Relaxed structures: P4/nmm LaOF(100) on I-42d CuGaSe2(101)

3 cells of LaOF(100) on 2 of CuGaSe2(101), with [001] along [010]; the film is strained by +1.7% and −3.5% in the plane and +0.7% along its normal. The learned potential PET-MAD placed the film on the substrate, for up to three pairs of terminations. DFT then relaxed up to 6 Å on each side of the interface, with the rest of the substrate held and the rest of the film rigid, and the same atoms of each slab alone.

The interface (20 Cu, 27 F, 20 Ga, 27 La, 27 O and 40 Se atoms), relaxed in r2SCAN+rVV10:
161
Lattice="5.5943 0 0 0 12.3769 0 0 0 56" pbc="T T F"
Se 3.815 1.667 6.78
Se 1.018 7.855 6.78
Cu 5.514 0.382 7.471
Cu 2.717 6.571 7.471
Cu 5.272 2.949 8.066
Cu 2.475 9.137 8.066
Se 4.3 5.226 8.364
Se 1.503 11.415 8.364
Ga 2.882 1.01 8.872
Ga 0.085 7.199 8.872
Se 1.42 2.841 9.617
Se 4.217 9.029 9.617
Ga 2.802 4.752 10.214
Ga 0.004 10.941 10.214
Se 4.192 0.419 10.852
Se 1.395 6.607 10.852
Cu 5.589 2.265 11.456
Cu 2.792 8.454 11.456
Se 4.217 4.126 12.079
Se 1.42 10.314 12.079
Cu 0 5.989 12.703
Cu 2.797 12.177 12.703
Se 1.399 1.654 13.307
Se 4.196 7.842 13.307
Ga 2.797 3.527 13.95
Ga 0 9.715 13.95
Se 1.377 5.39 14.574
Se 4.174 11.579 14.574
Ga 0 1.065 15.198
Ga 2.797 7.253 15.198
Se 4.196 2.938 15.841
Se 1.399 9.126 15.841
Cu 0 4.791 16.445
Cu 2.797 10.98 16.445
Se 1.42 0.466 17.069
Se 4.217 6.654 17.069
Cu 2.797 2.329 17.693
Cu 0 8.518 17.693
Se 1.399 4.183 18.298
Se 4.196 10.371 18.298
Ga 2.797 6.055 18.941
Ga 0 12.244 18.941
Se 4.174 1.73 19.564
Se 1.377 7.919 19.564
Ga 0 3.593 20.188
Ga 2.797 9.782 20.188
Se 4.196 5.466 20.831
Se 1.399 11.655 20.831
Cu 2.797 1.131 21.436
Cu 0 7.32 21.436
Se 1.42 2.994 22.059
Se 4.217 9.183 22.059
Cu 2.797 4.858 22.683
Cu 0 11.046 22.683
Se 4.196 0.523 23.288
Se 1.399 6.711 23.288
Ga 0 2.396 23.931
Ga 2.797 8.584 23.931
Se 4.174 4.259 24.555
Se 1.377 10.447 24.555
Ga 0 6.122 25.178
Ga 2.797 12.31 25.178
Se 1.42 1.801 25.792
Se 4.194 7.988 25.855
Cu 2.757 3.679 26.476
Cu 0.084 9.785 26.502
Se 1.429 5.617 27.046
Se 4.238 11.669 27.01
Cu 0.129 1.046 27.688
Cu 2.876 7.441 27.82
Se 4.45 3.061 28.045
Se 1.369 9.203 28.454
Ga 5.492 5.121 28.884
Ga 2.855 11.061 28.901
Ga 2.391 2.606 29.015
Se 1.439 0.546 29.616
Se 4.12 6.833 29.81
Se 1.49 4.232 30.401
Ga 5.516 8.736 30.499
Se 4.286 10.762 30.772
O 0.704 8.556 32.13
La 1.878 6.507 32.934
La 1.809 10.889 32.895
O 0.681 0.451 33.041
F 3.319 0.508 33.043
La 1.779 2.499 33.047
F 3.393 4.525 33.023
O 0.726 4.598 33.165
F 3.12 8.679 33.322
O 0.569 10.633 34.822
La 4.926 0.433 34.892
La 4.935 4.578 34.928
O 0.596 6.783 34.853
La 4.891 8.691 34.938
O 0.542 2.489 34.989
F 3.347 2.512 34.997
F 3.367 6.566 34.992
F 3.332 10.828 34.954
F 3.351 8.701 36.935
O 0.557 0.401 36.977
F 3.336 0.445 37.014
La 1.765 2.503 37.006
O 0.568 4.606 36.989
F 3.335 4.569 37.032
La 1.76 6.641 36.989
O 0.53 8.704 36.993
La 1.756 10.759 36.981
La 4.92 0.451 39.029
O 0.53 2.505 39.029
F 3.334 2.507 39.03
La 4.92 4.577 39.029
O 0.53 6.631 39.029
F 3.334 6.633 39.03
La 4.92 8.703 39.029
O 0.53 10.756 39.029
F 3.334 10.758 39.03
O 0.536 0.439 41.073
F 3.329 0.441 41.073
La 1.744 2.494 41.074
O 0.536 4.565 41.073
F 3.329 4.566 41.073
La 1.744 6.62 41.074
O 0.536 8.691 41.073
F 3.329 8.692 41.073
La 1.744 10.745 41.074
La 4.92 0.451 43.117
O 0.53 2.505 43.118
F 3.334 2.507 43.118
La 4.92 4.577 43.117
O 0.53 6.631 43.118
F 3.334 6.633 43.118
La 4.92 8.703 43.117
O 0.53 10.756 43.118
F 3.334 10.758 43.118
La 1.748 2.509 45.135
La 1.748 6.634 45.135
La 1.748 10.76 45.135
O 0.539 0.446 45.165
F 3.336 0.447 45.165
O 0.539 4.572 45.165
F 3.336 4.573 45.165
O 0.539 8.697 45.165
F 3.336 8.698 45.165
O 0.579 2.51 47.234
F 3.349 2.51 47.211
O 0.579 6.636 47.234
F 3.349 6.635 47.211
O 0.579 10.762 47.234
F 3.349 10.761 47.211
La 4.939 0.447 47.282
La 4.939 4.573 47.282
La 4.939 8.698 47.282
O 0.655 0.45 49.222
F 3.342 0.447 49.158
La 1.778 2.507 49.155
O 0.655 4.575 49.222
F 3.342 4.573 49.158
La 1.778 6.632 49.155
O 0.655 8.701 49.222
F 3.342 8.699 49.158
La 1.778 10.758 49.155

The strained slab of P4/nmm LaOF(100) alone (27 F, 27 La and 27 O atoms), relaxed in r2SCAN+rVV10:
81
Lattice="5.5943 0 0 0 12.3769 0 0 0 30.24" pbc="T T F"
O 0.688 0.451 6.988
F 3.357 0.45 7.023
O 0.687 4.577 6.988
F 3.356 4.577 7.023
O 0.687 8.702 6.989
F 3.357 8.703 7.021
La 1.792 2.514 7.081
La 1.792 6.639 7.08
La 1.793 10.765 7.081
La 4.951 0.451 8.915
La 4.951 4.577 8.915
La 4.951 8.702 8.914
O 0.585 2.514 8.976
F 3.366 2.514 8.994
O 0.585 6.639 8.976
F 3.366 6.64 8.994
O 0.586 10.765 8.976
F 3.366 10.765 8.994
O 0.57 0.451 11.031
F 3.36 0.452 11.029
O 0.57 4.577 11.031
F 3.36 4.578 11.03
O 0.57 8.703 11.031
F 3.36 8.703 11.03
La 1.78 2.514 11.057
La 1.78 6.64 11.057
La 1.78 10.765 11.057
La 4.939 0.457 13.076
O 0.549 2.51 13.077
F 3.353 2.513 13.077
La 4.939 4.582 13.076
O 0.549 6.636 13.077
F 3.353 6.638 13.077
La 4.939 8.708 13.076
O 0.549 10.762 13.077
F 3.353 10.764 13.077
O 0.554 0.445 15.121
F 3.348 0.446 15.121
La 1.763 2.5 15.121
O 0.554 4.571 15.121
F 3.348 4.572 15.121
La 1.763 6.625 15.121
O 0.554 8.696 15.121
F 3.348 8.698 15.121
La 1.763 10.751 15.121
La 4.939 0.457 17.164
O 0.549 2.51 17.165
F 3.353 2.513 17.165
La 4.939 4.582 17.164
O 0.549 6.636 17.165
F 3.353 6.638 17.165
La 4.939 8.708 17.164
O 0.549 10.762 17.165
F 3.353 10.764 17.165
O 0.558 0.452 19.213
F 3.355 0.452 19.212
La 1.766 2.514 19.182
O 0.558 4.577 19.213
F 3.355 4.578 19.212
La 1.766 6.64 19.182
O 0.558 8.703 19.213
F 3.355 8.704 19.212
La 1.766 10.765 19.182
La 4.957 0.452 21.329
O 0.598 2.516 21.281
F 3.367 2.515 21.259
La 4.957 4.578 21.329
O 0.598 6.641 21.281
F 3.367 6.641 21.259
La 4.957 8.704 21.329
O 0.598 10.767 21.281
F 3.367 10.766 21.259
F 3.361 0.453 23.206
La 1.796 2.512 23.202
F 3.361 4.578 23.206
La 1.796 6.638 23.202
F 3.361 8.704 23.206
La 1.796 10.764 23.202
O 0.674 0.455 23.27
O 0.674 4.581 23.27
O 0.674 8.707 23.27

The interface (20 Cu, 27 F, 20 Ga, 27 La, 27 O and 40 Se atoms), relaxed in r2SCAN+rVV10:
161
Lattice="5.5943 0 0 0 12.3769 0 0 0 56" pbc="T T F"
Se 4.212 5.305 6.666
Se 1.415 11.493 6.666
Se 1.314 2.914 7.677
Se 4.111 9.103 7.677
Ga 2.404 0.838 7.854
Ga 5.201 7.027 7.854
Ga 2.785 4.657 8.451
Ga 5.582 10.845 8.451
Se 4.281 0.423 9.23
Se 1.484 6.612 9.23
Cu 0.112 2.336 9.67
Cu 2.91 8.524 9.67
Se 4.198 4.105 10.367
Se 1.401 10.294 10.367
Cu 5.562 5.978 10.983
Cu 2.765 12.167 10.983
Se 1.393 1.666 11.601
Se 4.191 7.855 11.601
Ga 2.797 3.527 12.242
Ga 0 9.715 12.242
Se 1.377 5.39 12.866
Se 4.174 11.579 12.866
Ga 0 1.065 13.49
Ga 2.797 7.253 13.49
Se 4.196 2.938 14.133
Se 1.399 9.126 14.133
Cu 0 4.791 14.738
Cu 2.797 10.98 14.738
Se 1.42 0.466 15.361
Se 4.217 6.654 15.361
Cu 2.797 2.329 15.985
Cu 0 8.518 15.985
Se 1.399 4.183 16.59
Se 4.196 10.371 16.59
Ga 2.797 6.055 17.233
Ga 0 12.244 17.233
Se 4.174 1.73 17.857
Se 1.377 7.919 17.857
Ga 0 3.593 18.48
Ga 2.797 9.782 18.48
Se 4.196 5.466 19.123
Se 1.399 11.655 19.123
Cu 2.797 1.131 19.728
Cu 0 7.32 19.728
Se 1.42 2.994 20.352
Se 4.217 9.183 20.352
Cu 2.797 4.858 20.975
Cu 0 11.046 20.975
Se 4.196 0.523 21.58
Se 1.399 6.711 21.58
Ga 0 2.396 22.223
Ga 2.797 8.584 22.223
Se 4.174 4.259 22.847
Se 1.377 10.447 22.847
Ga 0 6.122 23.471
Ga 2.797 12.31 23.471
Se 1.399 1.806 24.114
Se 4.196 7.995 24.114
Cu 2.797 3.66 24.718
Cu 0 9.848 24.718
Se 1.42 5.523 25.342
Se 4.217 11.711 25.342
Cu 0.001 1.179 25.947
Cu 2.811 7.38 25.989
Se 4.223 3.056 26.509
Se 1.396 9.233 26.565
Ga 0.001 4.927 27.198
Ga 2.822 11.059 27.243
Se 1.401 0.589 27.78
Se 4.232 6.811 27.844
Ga 2.885 2.425 28.424
Ga 0.098 8.681 28.543
Se 1.462 4.323 29.066
Se 4.176 10.493 29.204
Cu 5.223 0.293 29.262
Cu 2.52 6.465 29.366
Cu 5.501 2.851 29.804
Se 3.742 1.657 30.514
Se 1.3 8.067 30.481
Cu 3.113 9.399 31.14
O 3.865 9.45 32.844
F 1.143 1.149 33.068
F 1.081 5.274 33.142
O 4.01 5.281 33.08
La 5.13 7.262 33.103
La 5.147 11.524 33.132
O 4.086 1.145 33.241
La 5.146 3.237 33.165
F 0.901 9.425 33.403
La 2.684 1.158 35.037
La 2.684 5.289 35.015
O 3.904 7.388 35.03
La 2.673 9.406 35.033
O 3.925 11.405 35.041
F 1.107 3.212 35.096
O 3.908 3.246 35.083
F 1.089 7.294 35.09
F 1.107 11.532 35.105
O 3.904 1.145 37.114
F 1.09 1.167 37.144
La 5.11 3.226 37.14
F 1.095 5.275 37.124
O 3.903 5.302 37.117
La 5.109 7.346 37.13
F 1.104 9.409 37.088
O 3.899 9.406 37.126
La 5.112 11.469 37.135
La 2.674 1.153 39.161
F 1.088 3.223 39.162
O 3.878 3.225 39.162
La 2.674 5.279 39.161
F 1.088 7.349 39.162
O 3.878 7.351 39.162
La 2.674 9.405 39.161
F 1.088 11.474 39.162
O 3.878 11.476 39.162
F 1.083 1.164 41.205
O 3.884 1.165 41.205
La 5.092 3.236 41.206
F 1.083 5.289 41.205
O 3.884 5.291 41.205
La 5.092 7.362 41.206
F 1.083 9.415 41.205
O 3.884 9.416 41.205
La 5.092 11.487 41.206
La 2.674 1.153 43.249
O 3.878 3.225 43.25
La 2.674 5.279 43.249
O 3.878 7.351 43.25
La 2.674 9.405 43.249
O 3.878 11.476 43.25
F 1.088 3.223 43.25
F 1.088 7.349 43.25
F 1.088 11.474 43.25
F 1.09 1.158 45.297
O 3.887 1.159 45.297
La 5.096 3.222 45.267
F 1.09 5.283 45.297
O 3.887 5.284 45.297
La 5.096 7.347 45.267
F 1.09 9.409 45.297
O 3.887 9.41 45.297
La 5.096 11.473 45.267
F 1.102 3.221 47.343
F 1.102 7.346 47.343
F 1.102 11.472 47.343
La 2.692 1.158 47.414
O 3.927 3.22 47.366
La 2.692 5.283 47.414
O 3.927 7.346 47.366
La 2.692 9.409 47.414
O 3.927 11.471 47.366
F 1.095 1.157 49.29
La 5.126 3.223 49.287
F 1.095 5.283 49.29
La 5.126 7.349 49.287
F 1.095 9.409 49.29
La 5.126 11.475 49.287
O 4.003 1.155 49.355
O 4.003 5.28 49.355
O 4.003 9.406 49.355
